Relaxed point defects in Rb3BS3 (P21/c)

Each is one defect in a periodic cell, named by the atoms that it adds and removes. Nearby atoms may have rearranged, and its site needn't be the most stable one. Unless it was free, the lattice is the bulk crystal's, which may come from another functional.

One interstitial H atom (B8HRb24S24, charge +1), loosely relaxed in r2SCAN+rVV10:
57
Lattice="10.1085 -6.3442 0.0205 10.1085 6.3442 0.0205 -3.0244 0 12.6712" pbc="T T T"
Rb 7.52 0.985 0.054
Rb 17.184 0.991 0.082
S 3.271 2.06 0.389
S 13.555 2.043 0.493
H 10.522 -5.821 0.558
S 10.646 1.333 1.527
S 10.464 -4.923 1.568
B 12.091 -3.958 1.593
B 12.142 2.383 1.614
Rb 9.184 -1.618 1.804
Rb 9.218 4.44 1.908
Rb 5.489 -2.817 2.591
Rb 5.397 3.529 2.579
S 12.285 3.703 2.886
S 12.121 -2.784 2.953
S 6.496 0.447 3.348
S 16.588 0.409 3.386
Rb 3.181 0.366 3.821
Rb 13.251 0.391 3.8
Rb 9.342 -4.986 4.641
Rb 9.397 1.403 4.592
B 6.649 -0.768 4.727
B 16.718 -0.795 4.774
S 8.122 -1.845 4.869
S 8.106 4.517 4.957
S 5.272 -0.965 5.915
S 15.306 -1.012 5.914
Rb 11.223 -2.203 6.274
Rb 11.236 4.136 6.265
Rb 5.906 -4.138 6.446
Rb 5.989 2.222 6.471
S 1.855 1.009 6.759
S 11.948 0.982 6.783
S 9.088 -4.509 7.835
B 0.47 0.781 7.934
S 9.088 1.822 7.865
B 10.572 0.759 7.97
Rb 7.794 -1.391 8.141
Rb 7.743 4.932 8.233
Rb 14.062 -0.37 8.898
Rb 3.972 -0.331 8.888
S 10.743 -0.475 9.328
S 0.634 -0.449 9.288
S 4.903 -3.625 9.721
S 5.081 2.848 9.745
Rb 11.822 -3.553 10.089
Rb 11.735 2.785 10.086
Rb 7.858 -4.526 10.793
Rb 7.935 1.763 10.935
B 5.061 -2.389 11.072
S 6.577 -1.368 11.214
B 5.16 4.024 11.158
S 6.639 5.103 11.376
S 3.656 -2.117 12.219
S 3.728 4.146 12.292
Rb -0.028 -1.145 12.469
Rb 9.688 -1.022 12.547

One interstitial H atom (B8HRb24S24, charge -1), loosely relaxed in r2SCAN+rVV10:
57
Lattice="10.1085 -6.3442 0.0205 10.1085 6.3442 0.0205 -3.0244 0 12.6712" pbc="T T T"
Rb 7.344 0.96 0.129
Rb 17.684 0.961 0.177
S 3.455 2.094 0.461
S 13.458 2.192 0.475
H 11.383 -2.939 0.608
B 11.91 -3.726 1.401
S 10.571 1.355 1.48
S 10.618 -5.173 1.598
B 12.072 2.384 1.657
Rb 9.348 -1.782 1.813
Rb 9.327 4.556 1.811
Rb 5.436 -2.764 2.581
Rb 5.43 3.56 2.567
S 12.246 -2.695 3.052
S 12.239 3.565 3.055
S 6.503 0.475 3.409
S 16.557 0.469 3.429
Rb 3.114 0.492 3.619
Rb 13.24 0.341 3.831
Rb 9.419 -4.918 4.576
Rb 9.44 1.399 4.564
B 6.623 -0.764 4.756
B 16.728 -0.762 4.782
S 8.105 -1.831 4.894
S 8.099 4.509 4.865
S 5.207 -0.978 5.895
S 15.365 -0.955 5.991
Rb 11.278 -2.227 6.233
Rb 11.27 4.137 6.247
Rb 5.913 2.213 6.412
Rb 5.971 -4.115 6.452
S 1.853 0.971 6.774
S 11.964 0.983 6.826
S 9.072 1.799 7.839
S 9.094 -4.542 7.895
B 0.48 0.744 7.959
B 10.567 0.754 7.984
Rb 7.821 4.928 8.136
Rb 7.794 -1.43 8.151
Rb 3.951 -0.39 8.881
Rb 14.045 -0.389 8.952
S 0.644 -0.513 9.294
S 10.72 -0.474 9.345
S 4.965 -3.637 9.723
S 4.946 2.696 9.714
Rb 11.724 -3.592 10.193
Rb 11.737 2.756 10.174
Rb 7.9 1.735 10.911
Rb 7.914 -4.504 11.019
B 5.092 -2.392 11.077
B 5.128 3.935 11.066
S 6.527 -1.272 11.178
S 6.629 4.969 11.178
S 3.719 -2.227 12.274
S 13.856 -2.154 12.258
Rb -0.416 -0.969 12.605
Rb 9.901 -0.982 12.652

One interstitial H atom (B8HRb24S24, atomic moments summing to 0.6 μB), loosely relaxed in r2SCAN+rVV10:
57
Lattice="10.1085 -6.3442 0.0205 10.1085 6.3442 0.0205 -3.0244 0 12.6712" pbc="T T T"
Rb 7.387 0.946 0.11
Rb 17.612 0.97 0.175
S 3.405 2.066 0.489
S 13.475 2.172 0.483
H 11.363 -2.908 0.583
B 11.89 -3.684 1.376
S 10.582 1.347 1.488
S 10.681 -5.161 1.595
B 12.08 2.382 1.652
Rb 9.299 -1.71 1.803
Rb 9.314 4.521 1.842
Rb 5.441 -2.776 2.594
Rb 5.498 3.547 2.613
S 12.237 -2.744 3.029
S 12.242 3.589 3.029
S 6.519 0.464 3.387
S 16.568 0.459 3.424
Rb 3.153 0.436 3.68
Rb 13.239 0.37 3.83
Rb 9.389 -4.953 4.61
Rb 9.443 1.408 4.576
B 6.642 -0.77 4.741
B 16.734 -0.766 4.786
S 8.121 -1.84 4.882
S 8.111 4.516 4.887
S 5.23 -0.98 5.884
S 15.353 -0.98 5.966
Rb 11.266 -2.215 6.265
Rb 11.272 4.132 6.259
Rb 5.943 2.197 6.438
Rb 5.947 -4.119 6.461
S 1.846 0.979 6.768
S 11.962 0.981 6.821
S 9.074 1.808 7.848
S 9.09 -4.537 7.874
B 0.476 0.754 7.957
B 10.565 0.757 7.981
Rb 7.786 -1.418 8.144
Rb 7.811 4.93 8.164
Rb 3.958 -0.393 8.875
Rb 14.045 -0.381 8.944
S 0.643 -0.476 9.314
S 10.719 -0.479 9.336
S 4.954 -3.641 9.737
S 4.95 2.723 9.739
Rb 11.735 -3.573 10.144
Rb 11.745 2.756 10.153
Rb 7.884 -4.495 10.942
Rb 7.894 1.734 10.907
B 5.086 -2.389 11.083
B 5.107 3.943 11.099
S 6.533 -1.281 11.18
S 6.601 4.99 11.23
S 3.707 -2.216 12.274
S 13.836 -2.164 12.299
Rb -0.339 -1.055 12.546
Rb 9.875 -0.933 12.584
